Relaxed structures: Fm-3m RbBr(110) on F-43m TaRuSb(110)

3 cells of RbBr(110) on 4 of TaRuSb(110), with [1-1-2] along [1-10]; the film is strained by +3.4% and +3.4% in the plane and −2.6% along its normal. The learned potential PET-MAD placed the film on the substrate, for up to three pairs of terminations. DFT then relaxed up to 6 Å on each side of the interface, with the rest of the substrate held and the rest of the film rigid, and the same atoms of each slab alone.

The interface (24 Br, 24 Rb, 44 Ru, 44 Sb and 44 Ta atoms), relaxed in r2SCAN+rVV10:
180
Lattice="8.684 0 0 0 12.2811 0 0 0 56" pbc="T T F"
Sb 0.003 2.966 7.518
Sb 4.345 2.966 7.518
Sb 0.003 9.106 7.518
Sb 4.345 9.106 7.518
Ru 2.176 4.646 7.83
Ru 6.518 4.646 7.83
Ta 0.002 6.138 7.83
Ta 4.344 6.138 7.83
Ru 2.176 10.786 7.83
Ru 6.518 10.786 7.83
Ta 0.002 12.279 7.83
Ta 4.344 12.279 7.83
Ta 2.173 3.086 9.801
Ta 6.515 3.086 9.801
Ta 2.173 9.227 9.801
Ta 6.515 9.227 9.801
Sb 2.171 0.018 9.925
Sb 6.513 0.018 9.925
Ru 0 1.496 9.87
Ru 4.342 1.496 9.87
Sb 2.171 6.159 9.925
Sb 6.513 6.159 9.925
Ru 0 7.636 9.87
Ru 4.342 7.636 9.87
Sb 0 3.068 12.013
Sb 4.342 3.068 12.013
Ru 2.171 4.607 12.047
Ru 6.513 4.607 12.047
Sb 0 9.208 12.013
Sb 4.342 9.208 12.013
Ru 2.171 10.748 12.047
Ru 6.513 10.748 12.047
Ta 0.002 6.13 12.059
Ta 4.344 6.13 12.059
Ta 0.002 12.27 12.059
Ta 4.344 12.27 12.059
Sb 2.171 0 14.198
Sb 6.513 0 14.198
Ru 0 1.535 14.198
Ru 4.342 1.535 14.198
Ta 2.171 3.07 14.198
Ta 6.513 3.07 14.198
Sb 2.171 6.141 14.198
Sb 6.513 6.141 14.198
Ru 0 7.676 14.198
Ru 4.342 7.676 14.198
Ta 2.171 9.211 14.198
Ta 6.513 9.211 14.198
Ta 0 0 16.369
Ta 4.342 0 16.369
Sb 0 3.07 16.369
Sb 4.342 3.07 16.369
Ru 2.171 4.605 16.369
Ru 6.513 4.605 16.369
Ta 0 6.141 16.369
Ta 4.342 6.141 16.369
Sb 0 9.211 16.369
Sb 4.342 9.211 16.369
Ru 2.171 10.746 16.369
Ru 6.513 10.746 16.369
Sb 2.171 0 18.54
Sb 6.513 0 18.54
Ru 0 1.535 18.54
Ru 4.342 1.535 18.54
Ta 2.171 3.07 18.54
Ta 6.513 3.07 18.54
Sb 2.171 6.141 18.54
Sb 6.513 6.141 18.54
Ru 0 7.676 18.54
Ru 4.342 7.676 18.54
Ta 2.171 9.211 18.54
Ta 6.513 9.211 18.54
Ta 0 0 20.711
Ta 4.342 0 20.711
Sb 0 3.07 20.711
Sb 4.342 3.07 20.711
Ru 2.171 4.605 20.711
Ru 6.513 4.605 20.711
Ta 0 6.141 20.711
Ta 4.342 6.141 20.711
Sb 0 9.211 20.711
Sb 4.342 9.211 20.711
Ru 2.171 10.746 20.711
Ru 6.513 10.746 20.711
Sb 2.171 0 22.882
Sb 6.513 0 22.882
Ru 0 1.535 22.882
Ru 4.342 1.535 22.882
Ta 2.171 3.07 22.882
Ta 6.513 3.07 22.882
Sb 2.171 6.141 22.882
Sb 6.513 6.141 22.882
Ru 0 7.676 22.882
Ru 4.342 7.676 22.882
Ta 2.171 9.211 22.882
Ta 6.513 9.211 22.882
Ta 4.343 -0.001 25.045
Ru 2.169 4.605 25.036
Ru 6.513 4.611 25.05
Ta 0 6.141 25.038
Ta 4.343 6.138 25.034
Ru 6.516 10.749 25.047
Ru 2.17 10.753 25.05
Ta 8.679 0.008 25.056
Sb 4.342 3.075 25.054
Sb 8.679 3.069 25.068
Sb 0.002 9.218 25.051
Sb 4.343 9.215 25.059
Sb 2.148 0.049 27.185
Sb 6.518 0.017 27.19
Ru 4.344 1.513 27.208
Ru 8.662 1.52 27.241
Sb 2.16 6.168 27.155
Sb 6.53 6.184 27.181
Ru 4.342 7.644 27.213
Ru 0.01 7.668 27.212
Ta 2.176 3.104 27.261
Ta 6.496 3.1 27.28
Ta 2.176 9.243 27.263
Ta 6.531 9.241 27.265
Ru 2.172 4.642 29.25
Ta 4.339 6.077 29.235
Ru 2.168 10.757 29.244
Ru 6.496 4.688 29.294
Ta 0.015 6.121 29.293
Ru 6.515 10.771 29.286
Ta 4.326 12.231 29.258
Ta 8.671 12.214 29.377
Sb 4.299 2.929 29.52
Sb 8.654 3.011 29.494
Sb 4.342 9.009 29.547
Sb 0.003 9.081 29.534
Br 5.463 11.767 31.629
Br 1.368 5.953 31.689
Br 0.138 0.327 32.089
Rb 6.919 7.703 32.197
Rb 6.122 2.598 32.409
Rb 2.53 10.556 32.434
Rb 1.187 3.137 33.705
Rb 3.315 7.008 34.358
Br 3.671 0.96 34.533
Br 6.255 5.242 34.454
Br 0.549 9.065 34.545
Rb 6.63 11.244 34.593
Br 7.849 1 36.755
Rb 4.954 3.046 36.755
Br 2.06 5.093 36.755
Rb 7.849 7.14 36.755
Br 4.954 9.187 36.755
Rb 2.06 11.234 36.755
Br 3.507 1 39.116
Rb 0.612 3.046 39.116
Br 6.402 5.093 39.116
Rb 3.507 7.14 39.116
Br 0.612 9.187 39.116
Rb 6.402 11.234 39.116
Br 7.849 1 41.477
Rb 4.954 3.046 41.477
Br 2.06 5.093 41.477
Rb 7.849 7.14 41.477
Br 4.954 9.187 41.477
Rb 2.06 11.234 41.477
Br 3.507 1 43.839
Rb 0.612 3.046 43.839
Br 6.402 5.093 43.839
Rb 3.507 7.14 43.839
Br 0.612 9.187 43.839
Rb 6.402 11.234 43.839
Rb 4.963 3.046 46.247
Rb 7.858 7.14 46.247
Rb 2.068 11.234 46.247
Br 7.851 0.999 46.263
Br 2.062 5.093 46.263
Br 4.957 9.186 46.263
Br 3.516 1.001 48.491
Rb 0.619 3.044 48.476
Br 6.41 5.095 48.491
Rb 3.513 7.138 48.476
Br 0.621 9.189 48.491
Rb 6.408 11.231 48.476

The strained slab of Fm-3m RbBr(110) alone (24 Br and 24 Rb atoms), relaxed in r2SCAN+rVV10:
48
Lattice="8.684 0 0 0 12.2811 0 0 0 30.24" pbc="T T F"
Br 7.881 1.085 6.924
Rb 4.984 3.133 6.944
Br 2.092 5.177 6.926
Rb 7.881 7.222 6.942
Br 4.985 9.272 6.922
Rb 2.091 11.317 6.947
Br 3.537 1.086 9.169
Rb 0.64 3.134 9.171
Br 6.428 5.177 9.165
Rb 3.538 7.227 9.169
Br 0.641 9.271 9.165
Rb 6.431 11.319 9.163
Br 7.875 1.084 11.582
Rb 4.981 3.131 11.582
Br 2.086 5.177 11.582
Rb 7.875 7.224 11.582
Br 4.981 9.271 11.582
Rb 2.086 11.318 11.582
Br 3.533 1.084 13.944
Rb 0.638 3.131 13.944
Br 6.428 5.177 13.944
Rb 3.533 7.224 13.944
Br 0.638 9.271 13.944
Rb 6.428 11.318 13.944
Br 7.875 1.084 16.305
Rb 4.981 3.131 16.305
Br 2.086 5.177 16.305
Rb 7.875 7.224 16.305
Br 4.981 9.271 16.305
Rb 2.086 11.318 16.305
Br 3.533 1.084 18.666
Rb 0.638 3.131 18.666
Br 6.428 5.177 18.666
Rb 3.533 7.224 18.666
Br 0.638 9.271 18.666
Rb 6.428 11.318 18.666
Br 7.878 1.083 21.09
Rb 4.989 3.13 21.074
Br 2.088 5.177 21.09
Rb 7.884 7.224 21.074
Br 4.983 9.271 21.09
Rb 2.094 11.318 21.074
Br 3.542 1.085 23.318
Rb 0.645 3.128 23.303
Br 6.436 5.179 23.318
Rb 3.54 7.222 23.303
Br 0.647 9.273 23.318
Rb 6.434 11.315 23.303
